Relaxed structures from a DFT study of the fcc Cu(111) / Os2Al3-type Ru2Al3(110) junction

They can include metastable forms and reference structures, such as a clean host or a free molecule. Learned potentials proposed many of the starting structures, and made any amorphous part.

The stack (30 Al, 60 Cu and 20 Ru atoms), relaxed in r2SCAN under constraints:
110
Lattice="7.5261 0 0 2.5322 8.5421 0 0 0 33" pbc="T T F"
Cu 2.496 1.317 6.5
Cu 5.005 1.317 6.5
Cu 7.514 1.317 6.5
Cu 1.248 3.452 6.5
Cu 3.757 3.452 6.5
Cu 6.265 3.452 6.5
Cu 2.508 5.588 6.5
Cu 5.017 5.588 6.5
Cu 7.526 5.588 6.5
Cu 3.768 7.723 6.5
Cu 6.277 7.723 6.5
Cu 8.786 7.723 6.5
Cu 1.243 0.626 8.588
Cu 3.752 0.626 8.588
Cu 6.261 0.626 8.588
Cu 2.504 2.762 8.588
Cu 5.012 2.762 8.588
Cu 7.521 2.762 8.588
Cu 3.764 4.897 8.588
Cu 6.273 4.897 8.588
Cu 8.781 4.897 8.588
Cu 2.515 7.033 8.588
Cu 5.024 7.033 8.588
Cu 7.533 7.033 8.588
Cu 1.25 2.072 10.679
Cu 3.758 2.067 10.689
Cu 6.271 2.067 10.69
Cu 2.521 4.205 10.675
Cu 5.023 4.19 10.663
Cu 7.534 4.203 10.669
Cu 3.784 6.338 10.66
Cu 6.293 6.341 10.65
Cu 8.801 6.342 10.678
Cu 2.529 8.48 10.667
Cu 5.028 8.483 10.655
Cu 7.557 8.481 10.657
Cu 5.065 5.616 12.708
Cu 7.561 5.653 12.743
Cu 3.778 7.785 12.738
Cu 6.291 7.811 12.681
Cu 2.493 1.383 12.787
Cu 5.009 1.365 12.797
Cu 7.522 1.373 12.787
Cu 1.274 3.527 12.764
Cu 3.782 3.507 12.784
Cu 6.293 3.509 12.775
Cu 2.566 5.651 12.771
Cu 8.828 7.796 12.771
Cu 5.059 7.016 14.674
Cu 7.479 7.181 14.72
Cu 7.589 2.801 14.834
Cu 8.861 5.039 14.85
Cu 1.191 0.62 14.885
Cu 3.639 0.705 14.95
Cu 6.2 0.686 14.946
Cu 5.061 2.812 14.876
Cu 2.506 2.869 14.868
Cu 3.898 4.925 14.902
Cu 6.426 4.942 14.911
Cu 2.538 7.084 14.935
Al 1.909 1.547 17.032
Al 8.375 4.035 17.025
Ru 7.939 6.551 17.049
Ru 4.881 7.587 17.047
Ru 6.486 2.357 17.074
Ru 3.757 3.252 17.084
Al 2.987 5.746 17.064
Al 9.806 8.409 17.07
Al 4.547 0.567 17.218
Al 5.72 5.024 17.235
Ru 5.996 0.186 19.232
Ru 3.04 1.135 19.231
Al 7.805 1.973 19.2
Al 2.456 3.626 19.208
Ru 7.234 4.463 19.229
Ru 4.269 5.414 19.234
Al 9.077 6.233 19.248
Al 6.402 7.069 19.19
Al 3.729 7.91 19.243
Al 5.132 2.801 19.277
Al 4.503 0.665 21.384
Al 1.829 1.489 21.387
Ru 6.598 2.331 21.382
Ru 3.668 3.262 21.384
Al 8.436 4.104 21.389
Al 5.763 4.928 21.382
Al 3.1 5.764 21.404
Ru 7.849 6.608 21.383
Ru 4.949 7.528 21.382
Al 9.699 8.372 21.402
Ru 5.954 0.198 23.536
Ru 3.044 1.119 23.536
Al 7.797 1.966 23.536
Al 5.132 2.794 23.536
Al 2.468 3.622 23.536
Ru 7.22 4.469 23.536
Ru 4.31 5.39 23.536
Al 9.063 6.237 23.536
Al 6.398 7.065 23.536
Al 3.734 7.893 23.536
Al 4.499 0.659 25.691
Al 1.835 1.486 25.691
Ru 6.587 2.333 25.691
Ru 3.677 3.255 25.691
Al 8.43 4.102 25.691
Al 5.765 4.93 25.691
Al 3.101 5.757 25.691
Ru 7.853 6.604 25.691
Ru 4.943 7.526 25.691
Al 9.696 8.373 25.691

The stack (30 Al, 60 Cu and 20 Ru atoms), relaxed in r2SCAN under constraints:
110
Lattice="7.5261 0 0 2.5322 8.5421 0 0 0 33" pbc="T T F"
Cu 2.496 1.317 6.5
Cu 5.005 1.317 6.5
Cu 7.514 1.317 6.5
Cu 1.248 3.452 6.5
Cu 3.757 3.452 6.5
Cu 6.265 3.452 6.5
Cu 2.508 5.588 6.5
Cu 5.017 5.588 6.5
Cu 7.526 5.588 6.5
Cu 3.768 7.723 6.5
Cu 6.277 7.723 6.5
Cu 8.786 7.723 6.5
Cu 1.243 0.626 8.588
Cu 3.752 0.626 8.588
Cu 6.261 0.626 8.588
Cu 2.504 2.762 8.588
Cu 5.012 2.762 8.588
Cu 7.521 2.762 8.588
Cu 3.764 4.897 8.588
Cu 6.273 4.897 8.588
Cu 8.781 4.897 8.588
Cu 2.515 7.033 8.588
Cu 5.024 7.033 8.588
Cu 7.533 7.033 8.588
Cu 6.286 2.076 10.649
Cu 1.271 2.075 10.677
Cu 3.779 2.073 10.654
Cu 2.517 4.21 10.673
Cu 5.024 4.215 10.664
Cu 7.549 4.208 10.667
Cu 3.777 6.341 10.683
Cu 6.286 6.336 10.691
Cu 8.799 6.337 10.688
Cu 2.539 8.477 10.661
Cu 5.053 8.478 10.666
Cu 7.551 8.464 10.657
Cu 5.059 1.355 12.697
Cu 7.555 1.391 12.732
Cu 3.768 3.526 12.738
Cu 6.286 3.542 12.706
Cu 3.826 7.806 12.746
Cu 8.833 7.784 12.748
Cu 2.569 1.386 12.756
Cu 1.29 3.52 12.798
Cu 2.531 5.644 12.796
Cu 7.552 5.631 12.802
Cu 5.031 5.658 12.806
Cu 6.327 7.77 12.777
Cu 5.009 2.754 14.68
Cu 3.888 0.633 14.849
Cu 1.31 0.787 14.813
Cu 7.441 2.903 14.776
Cu 2.64 7.116 14.79
Cu 6.386 0.679 14.863
Cu 2.536 2.813 14.929
Cu 3.758 4.925 14.92
Cu 7.661 7.067 14.87
Cu 5.077 7.155 14.897
Cu 8.783 4.94 14.975
Cu 6.218 4.987 14.968
Al 4.675 5.815 17.042
Al 3.676 8.323 17.03
Al 3.257 1.531 17.062
Ru 8.196 2.316 17.052
Ru 5.18 3.328 17.052
Al 2.501 4.165 17.069
Ru 9.264 6.657 17.067
Ru 6.493 7.571 17.08
Al 7.316 4.892 17.203
Al 5.993 0.759 17.257
Ru 7.497 0.225 19.23
Ru 4.525 1.178 19.237
Al 1.809 2 19.248
Al 6.662 2.831 19.2
Al 3.989 3.674 19.232
Ru 8.774 4.493 19.232
Ru 5.824 5.442 19.231
Al 3.056 6.277 19.199
Al 5.236 7.935 19.22
Al 7.911 7.111 19.263
Al 6.018 0.697 21.38
Al 3.353 1.531 21.404
Ru 8.105 2.374 21.384
Ru 5.201 3.296 21.381
Al 2.427 4.139 21.396
Al 7.287 4.973 21.385
Al 4.613 5.798 21.385
Ru 9.38 6.641 21.38
Ru 6.455 7.57 21.384
Al 3.695 8.412 21.394
Ru 7.473 0.239 23.534
Ru 4.563 1.16 23.534
Al 1.79 2.008 23.534
Al 6.651 2.835 23.534
Al 3.987 3.663 23.534
Ru 8.739 4.51 23.534
Ru 5.83 5.431 23.534
Al 3.056 6.279 23.534
Al 7.918 7.106 23.534
Al 5.253 7.934 23.534
Al 6.018 0.7 25.689
Al 3.354 1.527 25.689
Ru 8.106 2.374 25.689
Ru 5.196 3.296 25.689
Al 2.423 4.143 25.689
Al 7.285 4.971 25.689
Al 4.62 5.798 25.689
Ru 9.373 6.645 25.689
Ru 6.463 7.567 25.689
Al 3.689 8.414 25.689

The stack (30 Al, 60 Cu and 20 Ru atoms), relaxed in r2SCAN under constraints:
110
Lattice="7.5261 0 0 2.5322 8.5421 0 0 0 33" pbc="T T F"
Cu 2.496 1.317 6.5
Cu 5.005 1.317 6.5
Cu 7.514 1.317 6.5
Cu 1.248 3.452 6.5
Cu 3.757 3.452 6.5
Cu 6.265 3.452 6.5
Cu 2.508 5.588 6.5
Cu 5.017 5.588 6.5
Cu 7.526 5.588 6.5
Cu 3.768 7.723 6.5
Cu 6.277 7.723 6.5
Cu 8.786 7.723 6.5
Cu 1.243 0.626 8.588
Cu 3.752 0.626 8.588
Cu 6.261 0.626 8.588
Cu 2.504 2.762 8.588
Cu 5.012 2.762 8.588
Cu 7.521 2.762 8.588
Cu 3.764 4.897 8.588
Cu 6.273 4.897 8.588
Cu 8.781 4.897 8.588
Cu 2.515 7.033 8.588
Cu 5.024 7.033 8.588
Cu 7.533 7.033 8.588
Cu 1.24 2.074 10.65
Cu 3.768 2.076 10.649
Cu 6.274 2.076 10.661
Cu 2.502 4.21 10.677
Cu 5.015 4.208 10.686
Cu 7.521 4.213 10.667
Cu 3.766 6.33 10.672
Cu 6.271 6.341 10.676
Cu 8.784 6.344 10.68
Cu 2.523 8.471 10.671
Cu 5.034 8.474 10.66
Cu 7.54 8.477 10.68
Cu 2.504 1.403 12.68
Cu 5.044 1.402 12.739
Cu 7.524 1.364 12.746
Cu 1.229 3.519 12.746
Cu 3.794 7.753 12.74
Cu 3.741 3.517 12.769
Cu 6.265 3.519 12.769
Cu 5.018 5.648 12.802
Cu 2.502 5.659 12.781
Cu 7.512 5.664 12.768
Cu 6.29 7.786 12.763
Cu 8.808 7.787 12.794
Cu 1.327 0.62 14.724
Cu 3.755 0.782 14.696
Cu 7.463 2.74 14.829
Cu 8.714 4.972 14.814
Cu 6.273 0.692 14.931
Cu 2.389 2.846 14.891
Cu 4.923 2.867 14.879
Cu 6.273 4.914 14.881
Cu 3.709 4.982 14.877
Cu 7.576 7.152 14.902
Cu 2.587 7.099 14.955
Cu 5.139 7.076 14.955
Ru 0.741 1.169 17.048
Al 7.826 3.699 17.032
Al 6.787 6.195 17.037
Ru 3.786 0.139 17.056
Al 5.692 1.967 17.065
Ru 4.95 4.461 17.076
Ru 2.211 5.361 17.078
Al 8.951 7.859 17.065
Al 2.957 2.699 17.247
Al 4.144 7.143 17.209
Al 2.28 0.648 19.194
Al 7.134 1.483 19.248
Ru 4.417 2.303 19.236
Ru 1.45 3.254 19.231
Al 6.233 4.09 19.212
Al 8.412 5.744 19.2
Ru 5.647 6.581 19.231
Ru 2.693 7.53 19.232
Al 7.488 8.348 19.239
Al 3.559 4.913 19.272
Ru 3.739 0.186 21.381
Ru 0.837 1.108 21.384
Al 5.588 1.951 21.404
Al 2.923 2.786 21.381
Al 7.777 3.611 21.391
Ru 5.019 4.453 21.383
Ru 2.091 5.383 21.382
Al 6.859 6.226 21.386
Al 4.185 7.051 21.384
Al 9.046 7.885 21.399
Al 2.289 0.647 23.534
Al 7.151 1.475 23.534
Ru 4.377 2.322 23.534
Ru 1.467 3.243 23.534
Al 6.22 4.09 23.534
Al 3.555 4.918 23.534
Al 8.417 5.746 23.534
Ru 5.644 6.593 23.534
Ru 2.734 7.514 23.534
Al 7.486 8.362 23.534
Ru 3.744 0.186 25.69
Ru 0.834 1.108 25.69
Al 5.587 1.955 25.69
Al 2.922 2.783 25.69
Al 7.784 3.61 25.69
Ru 5.01 4.457 25.69
Ru 2.1 5.379 25.69
Al 6.853 6.226 25.69
Al 4.189 7.054 25.69
Al 9.05 7.881 25.69

The stack (30 Al, 59 Cu and 20 Ru atoms), relaxed in r2SCAN under constraints:
109
Lattice="7.5261 0 0 2.5322 8.5421 0 0 0 33" pbc="T T F"
Cu 2.496 1.317 6.5
Cu 5.005 1.317 6.5
Cu 7.514 1.317 6.5
Cu 1.248 3.452 6.5
Cu 3.757 3.452 6.5
Cu 6.265 3.452 6.5
Cu 2.508 5.588 6.5
Cu 5.017 5.588 6.5
Cu 7.526 5.588 6.5
Cu 3.768 7.723 6.5
Cu 6.277 7.723 6.5
Cu 8.786 7.723 6.5
Cu 1.243 0.626 8.588
Cu 3.752 0.626 8.588
Cu 6.261 0.626 8.588
Cu 2.504 2.762 8.588
Cu 5.012 2.762 8.588
Cu 7.521 2.762 8.588
Cu 3.764 4.897 8.588
Cu 6.273 4.897 8.588
Cu 8.781 4.897 8.588
Cu 2.515 7.033 8.588
Cu 5.024 7.033 8.588
Cu 7.533 7.033 8.588
Cu 1.266 2.062 10.66
Cu 3.764 2.064 10.672
Cu 6.279 2.067 10.654
Cu 2.535 4.199 10.673
Cu 5.032 4.206 10.672
Cu 7.547 4.198 10.668
Cu 3.772 6.341 10.665
Cu 6.297 6.334 10.667
Cu 8.797 6.329 10.673
Cu 2.522 8.472 10.664
Cu 5.035 8.473 10.681
Cu 7.544 8.469 10.673
Cu 5.041 1.374 12.737
Cu 7.549 1.38 12.731
Cu 1.325 3.49 12.746
Cu 6.311 3.517 12.735
Cu 5.015 5.672 12.728
Cu 2.54 1.368 12.781
Cu 3.827 3.522 12.785
Cu 2.546 5.615 12.774
Cu 7.561 5.619 12.788
Cu 3.761 7.783 12.765
Cu 6.288 7.758 12.77
Cu 8.794 7.75 12.751
Cu 3.859 0.641 14.833
Cu 6.336 0.628 14.766
Cu 1.257 0.714 14.845
Cu 5.178 2.805 14.848
Cu 7.609 2.861 14.805
Cu 6.096 5.016 14.767
Cu 2.455 6.963 14.83
Cu 2.742 2.798 14.869
Cu 8.887 4.847 14.869
Cu 7.481 6.996 14.875
Cu 4.901 7.096 14.89
Ru 3.719 5.16 16.795
Al 7.233 1.662 16.947
Ru 2.572 0.875 17.022
Al 1.79 3.403 16.995
Ru 6.737 4.173 16.992
Al 8.611 6.062 16.963
Al 3.284 7.696 16.952
Ru 7.853 8.526 16.996
Al 5.909 6.713 17.091
Al 4.554 2.601 17.152
Al 1.284 1.231 19.127
Ru 6.074 2.068 19.145
Ru 3.105 3.02 19.137
Al 5.23 4.668 19.091
Al 2.595 5.5 19.077
Ru 7.354 6.334 19.13
Ru 4.414 7.265 19.12
Al 9.17 8.11 19.109
Al 3.972 0.403 19.183
Al 7.911 3.846 19.171
Ru 2.511 0.859 21.283
Al 7.274 1.703 21.297
Al 4.606 2.534 21.284
Al 1.942 3.364 21.309
Ru 6.691 4.21 21.292
Ru 3.783 5.132 21.268
Al 8.552 5.971 21.285
Al 5.879 6.8 21.287
Al 3.205 7.629 21.284
Ru 7.969 8.472 21.286
Al 3.976 0.392 23.435
Al 1.312 1.22 23.435
Ru 6.064 2.067 23.435
Ru 3.154 2.989 23.435
Al 7.907 3.836 23.435
Al 5.242 4.663 23.435
Al 2.578 5.491 23.435
Ru 7.33 6.338 23.435
Ru 4.42 7.26 23.435
Al 9.173 8.107 23.435
Ru 2.521 0.853 25.59
Al 7.273 1.7 25.59
Al 4.609 2.528 25.59
Al 1.945 3.356 25.59
Ru 6.697 4.203 25.59
Ru 3.787 5.124 25.59
Al 8.54 5.971 25.59
Al 5.875 6.799 25.59
Al 3.211 7.627 25.59
Ru 7.963 8.474 25.59

The stack (30 Al, 59 Cu and 20 Ru atoms), relaxed in r2SCAN under constraints:
109
Lattice="7.5261 0 0 2.5322 8.5421 0 0 0 33" pbc="T T F"
Cu 2.496 1.317 6.5
Cu 5.005 1.317 6.5
Cu 7.514 1.317 6.5
Cu 1.248 3.452 6.5
Cu 3.757 3.452 6.5
Cu 6.265 3.452 6.5
Cu 2.508 5.588 6.5
Cu 5.017 5.588 6.5
Cu 7.526 5.588 6.5
Cu 3.768 7.723 6.5
Cu 6.277 7.723 6.5
Cu 8.786 7.723 6.5
Cu 1.243 0.626 8.588
Cu 3.752 0.626 8.588
Cu 6.261 0.626 8.588
Cu 2.504 2.762 8.588
Cu 5.012 2.762 8.588
Cu 7.521 2.762 8.588
Cu 3.764 4.897 8.588
Cu 6.273 4.897 8.588
Cu 8.781 4.897 8.588
Cu 2.515 7.033 8.588
Cu 5.024 7.033 8.588
Cu 7.533 7.033 8.588
Cu 1.26 2.073 10.677
Cu 3.757 2.07 10.678
Cu 6.27 2.075 10.668
Cu 2.518 4.202 10.674
Cu 5.028 4.206 10.675
Cu 7.534 4.199 10.676
Cu 3.777 6.345 10.662
Cu 6.302 6.346 10.651
Cu 8.804 6.34 10.656
Cu 2.536 8.482 10.664
Cu 5.045 8.479 10.688
Cu 7.545 8.48 10.667
Cu 7.511 1.388 12.747
Cu 7.585 5.641 12.742
Cu 2.543 5.66 12.746
Cu 5.074 5.687 12.712
Cu 8.829 7.777 12.72
Cu 2.509 1.381 12.803
Cu 5.011 1.388 12.762
Cu 1.276 3.505 12.794
Cu 3.781 3.518 12.77
Cu 6.287 3.527 12.778
Cu 3.783 7.782 12.769
Cu 6.317 7.787 12.779
Cu 3.89 5.069 14.73
Cu 6.208 0.577 14.786
Cu 1.127 0.689 14.794
Cu 6.341 5.021 14.847
Cu 7.633 7.017 14.778
Cu 3.741 0.683 14.894
Cu 2.598 2.814 14.936
Cu 5.055 2.829 14.887
Cu 7.503 2.822 14.9
Cu 8.952 4.941 14.869
Cu 5.005 7.19 14.891
Al 2.678 7.217 16.699
Ru 2.059 0.389 17.04
Al 6.751 1.271 17.013
Ru 3.145 4.681 17.018
Al 8 5.603 17.014
Ru 7.339 8.103 17.003
Al 4.043 2.155 17.141
Al 1.303 2.955 17.052
Ru 6.166 3.766 17.067
Al 5.291 6.265 17.149
Ru 3.799 6.841 19.133
Al 8.658 7.666 19.098
Al 0.754 0.786 19.165
Ru 5.521 1.615 19.177
Ru 2.568 2.555 19.195
Al 7.341 3.395 19.213
Al 4.662 4.232 19.167
Al 1.988 5.057 19.184
Ru 6.788 5.914 19.181
Al 5.954 8.488 19.223
Ru 1.95 0.415 21.333
Al 6.716 1.264 21.334
Al 4.047 2.084 21.33
Al 1.384 2.922 21.347
Ru 6.12 3.772 21.335
Ru 3.223 4.692 21.327
Al 7.972 5.535 21.344
Al 5.298 6.376 21.312
Al 2.633 7.192 21.321
Ru 7.419 8.032 21.322
Al 0.747 0.782 23.48
Ru 5.499 1.629 23.48
Ru 2.589 2.551 23.48
Al 7.342 3.398 23.48
Al 4.677 4.225 23.48
Al 2.013 5.053 23.48
Ru 6.765 5.9 23.48
Ru 3.855 6.822 23.48
Al 8.608 7.669 23.48
Al 5.943 8.496 23.48
Ru 1.956 0.415 25.635
Al 6.709 1.262 25.635
Al 4.044 2.09 25.635
Al 1.38 2.917 25.635
Ru 6.132 3.765 25.635
Ru 3.222 4.686 25.635
Al 7.975 5.533 25.635
Al 5.31 6.361 25.635
Al 2.646 7.189 25.635
Ru 7.398 8.036 25.635

The stack (30 Al, 58 Cu and 20 Ru atoms), relaxed in r2SCAN under constraints:
108
Lattice="7.5261 0 0 2.5322 8.5421 0 0 0 33" pbc="T T F"
Cu 2.496 1.317 6.5
Cu 5.005 1.317 6.5
Cu 7.514 1.317 6.5
Cu 1.248 3.452 6.5
Cu 3.757 3.452 6.5
Cu 6.265 3.452 6.5
Cu 2.508 5.588 6.5
Cu 5.017 5.588 6.5
Cu 7.526 5.588 6.5
Cu 3.768 7.723 6.5
Cu 6.277 7.723 6.5
Cu 8.786 7.723 6.5
Cu 1.243 0.626 8.588
Cu 3.752 0.626 8.588
Cu 6.261 0.626 8.588
Cu 2.504 2.762 8.588
Cu 5.012 2.762 8.588
Cu 7.521 2.762 8.588
Cu 3.764 4.897 8.588
Cu 6.273 4.897 8.588
Cu 8.781 4.897 8.588
Cu 2.515 7.033 8.588
Cu 5.024 7.033 8.588
Cu 7.533 7.033 8.588
Cu 2.535 4.224 10.646
Cu 7.54 4.185 10.645
Cu 6.281 6.331 10.644
Cu 8.786 6.358 10.638
Cu 1.252 2.061 10.676
Cu 3.744 2.08 10.676
Cu 6.268 2.062 10.683
Cu 5.039 4.205 10.685
Cu 3.791 6.357 10.664
Cu 5.018 8.484 10.674
Cu 7.522 8.486 10.669
Cu 10.035 8.478 10.703
Cu 1.381 3.526 12.703
Cu 7.572 5.594 12.673
Cu 2.508 5.745 12.69
Cu 6.232 7.706 12.714
Cu 2.525 1.356 12.802
Cu 4.961 1.399 12.758
Cu 7.539 1.392 12.819
Cu 6.35 3.474 12.797
Cu 3.81 3.569 12.778
Cu 5.045 5.629 12.776
Cu 3.739 7.802 12.816
Cu 8.685 7.831 12.791
Cu 7.948 3.377 14.845
Cu 2.682 4.75 14.821
Cu 4.215 0.026 14.851
Cu 1.293 0.771 14.876
Cu 6.108 1.683 14.884
Cu 3.487 2.373 14.876
Cu 5.331 4.235 14.86
Cu 4.772 6.842 14.903
Cu 9.671 7.278 14.865
Cu 7.261 6.093 14.951
Ru 2.84 0.816 16.947
Al 7.585 1.701 16.91
Al 2.206 3.317 16.869
Ru 4.082 5.114 16.939
Al 8.878 5.903 16.877
Al 3.463 7.648 16.939
Ru 8.286 8.433 16.905
Al 4.894 2.5 17.037
Ru 6.917 4.221 16.964
Al 6.164 6.815 17.081
Al 4.265 0.335 19.089
Al 1.584 1.171 19.086
Ru 6.359 2.014 19.091
Ru 3.403 2.95 19.084
Al 8.19 3.782 19.075
Al 5.506 4.618 19.118
Al 2.838 5.446 19.086
Ru 7.643 6.28 19.093
Ru 4.673 7.221 19.109
Al 9.453 8.057 19.093
Ru 2.795 0.809 21.245
Al 4.88 2.486 21.242
Al 2.214 3.311 21.249
Ru 6.975 4.153 21.244
Ru 4.054 5.079 21.248
Al 6.152 6.753 21.243
Ru 8.238 8.428 21.245
Al 7.549 1.655 21.252
Al 8.818 5.924 21.256
Al 3.481 7.586 21.258
Al 4.245 0.342 23.396
Al 1.581 1.17 23.396
Ru 6.333 2.017 23.396
Ru 3.423 2.938 23.396
Al 8.176 3.786 23.396
Al 5.511 4.613 23.396
Al 2.847 5.441 23.396
Ru 7.599 6.288 23.396
Ru 4.689 7.209 23.396
Al 9.442 8.057 23.396
Ru 2.79 0.803 25.551
Al 7.543 1.65 25.551
Al 4.878 2.478 25.551
Al 2.214 3.305 25.551
Ru 6.966 4.152 25.551
Ru 4.056 5.074 25.551
Al 8.809 5.921 25.551
Al 6.144 6.749 25.551
Al 3.48 7.576 25.551
Ru 8.232 8.423 25.551

One of the parted halves (60 Cu atoms), relaxed in r2SCAN with the first 24 atoms held:
60
Lattice="7.5261 0 0 2.5322 8.5421 0 0 0 33" pbc="T T F"
Cu 2.496 1.317 6.5
Cu 5.005 1.317 6.5
Cu 7.514 1.317 6.5
Cu 1.248 3.452 6.5
Cu 3.757 3.452 6.5
Cu 6.265 3.452 6.5
Cu 2.508 5.588 6.5
Cu 5.017 5.588 6.5
Cu 7.526 5.588 6.5
Cu 3.768 7.723 6.5
Cu 6.277 7.723 6.5
Cu 8.786 7.723 6.5
Cu 1.243 0.626 8.588
Cu 3.752 0.626 8.588
Cu 6.261 0.626 8.588
Cu 2.504 2.762 8.588
Cu 5.012 2.762 8.588
Cu 7.521 2.762 8.588
Cu 3.764 4.897 8.588
Cu 6.273 4.897 8.588
Cu 8.781 4.897 8.588
Cu 2.515 7.033 8.588
Cu 5.024 7.033 8.588
Cu 7.533 7.033 8.588
Cu 1.26 2.076 10.667
Cu 3.768 2.076 10.665
Cu 6.278 2.076 10.666
Cu 2.521 4.212 10.666
Cu 5.028 4.211 10.665
Cu 7.538 4.211 10.666
Cu 3.781 6.347 10.666
Cu 6.289 6.347 10.666
Cu 8.798 6.346 10.666
Cu 2.532 8.483 10.665
Cu 5.041 8.482 10.665
Cu 7.55 8.482 10.666
Cu 2.526 1.39 12.745
Cu 5.034 1.39 12.744
Cu 7.543 1.39 12.744
Cu 1.277 3.525 12.745
Cu 3.785 3.526 12.745
Cu 6.295 3.525 12.744
Cu 2.537 5.661 12.745
Cu 5.046 5.661 12.744
Cu 7.554 5.66 12.744
Cu 3.797 7.797 12.746
Cu 6.306 7.797 12.744
Cu 8.815 7.796 12.743
Cu 1.272 0.698 14.817
Cu 3.778 0.697 14.816
Cu 6.287 0.697 14.811
Cu 2.531 2.833 14.813
Cu 5.039 2.833 14.813
Cu 7.548 2.833 14.813
Cu 3.788 4.968 14.816
Cu 6.298 4.967 14.812
Cu 8.808 4.969 14.813
Cu 2.542 7.105 14.814
Cu 5.049 7.104 14.814
Cu 7.558 7.103 14.811

One of the parted halves (30 Al and 20 Ru atoms), relaxed in r2SCAN with the first 20 atoms held:
50
Lattice="7.5261 0 0 2.5322 8.5421 0 0 0 33" pbc="T T F"
Ru 5.954 0.198 23.536
Ru 3.044 1.119 23.536
Al 7.797 1.966 23.536
Al 5.132 2.794 23.536
Al 2.468 3.622 23.536
Ru 7.22 4.469 23.536
Ru 4.31 5.39 23.536
Al 9.063 6.237 23.536
Al 6.398 7.065 23.536
Al 3.734 7.893 23.536
Al 4.499 0.659 25.691
Al 1.835 1.486 25.691
Ru 6.587 2.333 25.691
Ru 3.677 3.255 25.691
Al 8.43 4.102 25.691
Al 5.765 4.93 25.691
Al 3.101 5.757 25.691
Ru 7.853 6.604 25.691
Ru 4.943 7.526 25.691
Al 9.696 8.373 25.691
Al 1.771 1.505 17.023
Al 8.493 4.08 17.024
Al 3.035 5.774 17.024
Al 9.76 8.353 17.025
Ru 6.577 2.337 17.118
Ru 3.686 3.248 17.117
Ru 7.848 6.606 17.117
Ru 4.947 7.52 17.116
Al 4.497 0.653 17.184
Al 5.765 4.931 17.183
Ru 5.98 0.188 19.241
Ru 3.016 1.127 19.241
Al 7.802 1.964 19.226
Al 5.131 2.793 19.226
Al 2.461 3.621 19.226
Ru 7.247 4.459 19.241
Ru 4.282 5.397 19.241
Al 9.068 6.234 19.227
Al 6.398 7.063 19.225
Al 3.727 7.893 19.226
Al 4.498 0.658 21.374
Al 1.832 1.486 21.391
Ru 6.591 2.331 21.386
Ru 3.672 3.256 21.386
Al 8.432 4.1 21.391
Al 5.765 4.929 21.374
Al 3.098 5.758 21.391
Ru 7.857 6.602 21.386
Ru 4.939 7.527 21.386
Al 9.697 8.371 21.391
